Relaxed structures: Pnma IrSi(010) on P-3m1 Ta2C(0001)

1 cell of IrSi(010) on 4 of Ta2C(0001), with [100] along [1-100]; the film is strained by −0.6% and −2.8% in the plane and +3.9% along its normal. The learned potential PET-MAD placed the film on the substrate, for up to three pairs of terminations. DFT then relaxed up to 6 Å on each side of the interface, with the rest of the substrate held and the rest of the film rigid, and the same atoms of each slab alone.

The interface (12 C, 16 Ir, 16 Si and 24 Ta atoms), relaxed in r2SCAN+rVV10:
68
Lattice="0 5.3739 0 -6.2052 0 0 0 0 40.32" pbc="T T F"
Ta -4.653 0.9 7.093
Ta -1.55 0.9 7.093
Ta -6.204 3.587 7.093
Ta -3.101 3.587 7.093
C -6.201 0.004 8.36
C -3.098 0.004 8.36
C -4.649 2.691 8.36
C -1.547 2.691 8.36
Ta -6.2 1.795 9.606
Ta -3.098 1.795 9.606
Ta -4.649 4.482 9.606
Ta -1.546 4.482 9.606
Ta -4.654 0.896 12.021
Ta -1.551 0.896 12.021
Ta -3.103 3.583 12.021
Ta 0 3.583 12.021
C -3.103 0 13.273
C 0 0 13.273
C -4.654 2.687 13.273
C -1.551 2.687 13.273
Ta -3.103 1.791 14.526
Ta 0 1.791 14.526
Ta -4.654 4.478 14.526
Ta -1.551 4.478 14.526
Ta -4.649 0.916 16.97
Ta -1.551 0.903 16.966
Ta -3.102 3.59 16.966
Ta -0.004 3.604 16.969
C -0.009 0.013 18.224
C -4.644 2.7 18.224
C -1.577 2.685 18.188
C -3.076 5.372 18.188
Ta -0.017 1.831 19.426
Ta -4.636 4.518 19.427
Ta -3.085 1.749 19.48
Ta -1.568 4.436 19.48
Si -1.194 0.618 21.564
Si -3.459 3.306 21.564
Ir -5.064 1.415 21.684
Ir -5.795 4.102 21.684
Ir -2.606 1.544 23.178
Si -0.406 2.46 23.239
Ir -2.047 4.231 23.18
Si -4.247 5.147 23.24
Ir -5.125 1.481 24.813
Ir -5.733 4.168 24.815
Si -1.202 0.548 24.876
Si -3.452 3.234 24.877
Ir -2.617 1.52 26.529
Si -0.354 2.475 26.519
Ir -2.036 4.209 26.522
Si -4.302 5.162 26.524
Si -1.206 0.551 28.205
Ir -5.171 1.541 28.203
Si -3.433 3.235 28.203
Ir -5.694 4.216 28.202
Ir -2.597 1.512 29.847
Si -0.314 2.51 29.921
Ir -2.058 4.201 29.851
Si -4.342 5.196 29.915
Si -1.26 0.564 31.626
Si -3.394 3.252 31.622
Ir -5.167 1.571 31.727
Ir -5.693 4.258 31.723
Ir -2.6 1.649 33.205
Si -0.478 2.547 33.206
Ir -2.056 4.336 33.207
Si -4.177 5.235 33.203

The strained slab of Pnma IrSi(010) alone (16 Ir and 16 Si atoms), relaxed in r2SCAN+rVV10:
32
Lattice="0 5.3739 0 -6.2052 0 0 0 0 25.6" pbc="T T F"
Si -1.078 0.529 6.976
Ir -5.154 1.407 6.991
Si -3.575 3.217 6.976
Ir -5.705 4.093 6.991
Ir -2.596 1.527 8.436
Ir -2.057 4.214 8.437
Si -0.302 2.507 8.585
Si -4.351 5.195 8.584
Si -1.23 0.579 10.249
Ir -5.149 1.566 10.293
Si -3.422 3.265 10.25
Ir -5.707 4.254 10.293
Ir -2.604 1.543 11.945
Ir -2.045 4.231 11.939
Si -0.349 2.512 11.961
Si -4.303 5.199 11.965
Si -1.203 0.576 13.646
Ir -5.168 1.566 13.644
Si -3.431 3.261 13.644
Ir -5.691 4.241 13.644
Ir -2.594 1.538 15.289
Ir -2.056 4.226 15.292
Si -0.312 2.536 15.363
Si -4.339 5.221 15.357
Si -1.257 0.59 17.067
Si -3.391 3.277 17.063
Ir -5.164 1.596 17.168
Ir -5.69 4.284 17.165
Ir -2.598 1.674 18.647
Si -0.475 2.572 18.647
Ir -2.054 4.361 18.649
Si -4.174 5.26 18.645
